Relaxed structures: I4/mmm Y2BiO2(001) on Fm-3m LiF(100)

1 cell of Y2BiO2(001) on 2 of LiF(100), with [100] along [001]; the film is strained by +2.9% and +2.9% in the plane and −1.7% along its normal. The learned potential PET-MAD placed the film on the substrate, for up to three pairs of terminations. DFT then relaxed up to 6 Å on each side of the interface, with the rest of the substrate held and the rest of the film rigid, and the same atoms of each slab alone.

The interface (2 Bi, 18 F, 18 Li, 4 O and 4 Y atoms), relaxed in r2SCAN+rVV10:
46
Lattice="2.8046 2.8046 0 -2.8046 2.8046 0 0 0 43.2" pbc="T T F"
F -1.398 1.402 6.903
F -1.398 4.207 6.903
Li -2.803 2.803 6.986
Li 0.001 2.803 6.986
Li -1.398 1.404 8.919
F -2.802 2.804 8.93
F 0.003 2.804 8.93
Li -1.398 4.209 8.919
Li 0 0 10.919
F -1.402 1.402 10.919
F 1.402 1.402 10.919
Li 0 2.805 10.919
F 0 0 12.902
Li -1.402 1.402 12.902
Li 1.402 1.402 12.902
F 0 2.805 12.902
Li 0 0 14.885
F -1.402 1.402 14.885
F 1.402 1.402 14.885
Li 0 2.805 14.885
F 0 0 16.868
Li -1.402 1.402 16.868
Li 1.402 1.402 16.868
F 0 2.805 16.868
Li 0 0 18.869
F -1.402 1.402 18.866
F 1.402 1.402 18.872
Li 0.001 2.804 18.87
F 0 0 20.861
Li -1.402 1.402 20.873
F 0 2.805 20.86
Li -1.402 4.207 20.865
Li 0 0.001 22.807
Li 0.001 2.804 22.807
F -1.402 1.402 22.88
F 1.403 1.402 22.858
Y -1.395 1.401 27
O -2.798 2.803 27.837
O 0.007 2.803 27.837
Y -1.395 4.205 29.065
Bi -1.396 1.401 31.006
Y -1.399 4.207 33.187
O -2.8 2.804 34.236
O 0.005 2.804 34.238
Y -1.398 1.401 35.298
Bi 1.402 1.413 37.745

The strained slab of I4/mmm Y2BiO2(001) alone (2 Bi, 4 O and 4 Y atoms), relaxed in r2SCAN+rVV10:
10
Lattice="2.8046 2.8046 0 -2.8046 2.8046 0 0 0 24" pbc="T T F"
Y -1.375 1.392 6.679
O -2.777 2.795 7.509
O 0.027 2.795 7.509
Y -1.375 4.197 8.751
Bi -1.376 1.392 10.68
Y -1.379 4.198 12.862
O -2.78 2.795 13.911
O 0.025 2.795 13.913
Y -1.378 1.392 14.973
Bi -1.382 4.209 17.42

The interface (2 Bi, 18 F, 18 Li, 4 O and 4 Y atoms), relaxed in r2SCAN+rVV10:
46
Lattice="2.8046 2.8046 0 -2.8046 2.8046 0 0 0 44.8" pbc="T T F"
F -1.398 1.402 7.279
F -1.398 4.207 7.279
Li -2.803 2.803 7.361
Li 0.001 2.803 7.361
Li -1.398 1.404 9.295
F -2.802 2.804 9.305
F 0.003 2.804 9.305
Li -1.398 4.209 9.295
Li 0 0 11.294
F -1.402 1.402 11.294
F 1.402 1.402 11.294
Li 0 2.805 11.294
F 0 0 13.278
Li -1.402 1.402 13.278
Li 1.402 1.402 13.278
F 0 2.805 13.278
Li 0 0 15.261
F -1.402 1.402 15.261
F 1.402 1.402 15.261
Li 0 2.805 15.261
F 0 0 17.244
Li -1.402 1.402 17.244
Li 1.402 1.402 17.244
F 0 2.805 17.244
Li -0.001 0 19.235
F -1.402 1.403 19.238
F 1.402 1.403 19.238
Li 0 2.805 19.234
F 0 0.001 21.227
Li -1.403 1.403 21.235
Li 1.402 1.403 21.235
F 0 2.805 21.224
Li -0.001 0.001 23.192
F -1.403 1.403 23.24
F 1.402 1.403 23.24
Li -0.001 2.805 23.17
Bi 0.001 5.601 26.6
Y 0.003 2.796 29.128
O -1.4 4.198 30.174
O 1.405 4.198 30.174
Y 0.002 5.6 31.221
Bi 0.005 2.795 33.382
Y 0.007 5.599 35.385
O -1.392 4.201 36.6
O 1.411 4.198 36.6
Y 0.009 2.797 37.485

The strained slab of I4/mmm Y2BiO2(001) alone (2 Bi, 4 O and 4 Y atoms), relaxed in r2SCAN+rVV10:
10
Lattice="2.8046 2.8046 0 -2.8046 2.8046 0 0 0 24" pbc="T T F"
Bi -2.797 2.798 6.527
Y 0.01 2.793 9.058
O -1.393 4.196 10.103
O 1.412 4.196 10.103
Y 0.01 5.598 11.151
Bi 0.01 2.793 13.312
Y -2.793 2.792 15.316
O -1.388 1.391 16.531
O -1.386 4.198 16.53
Y 0.014 2.795 17.416
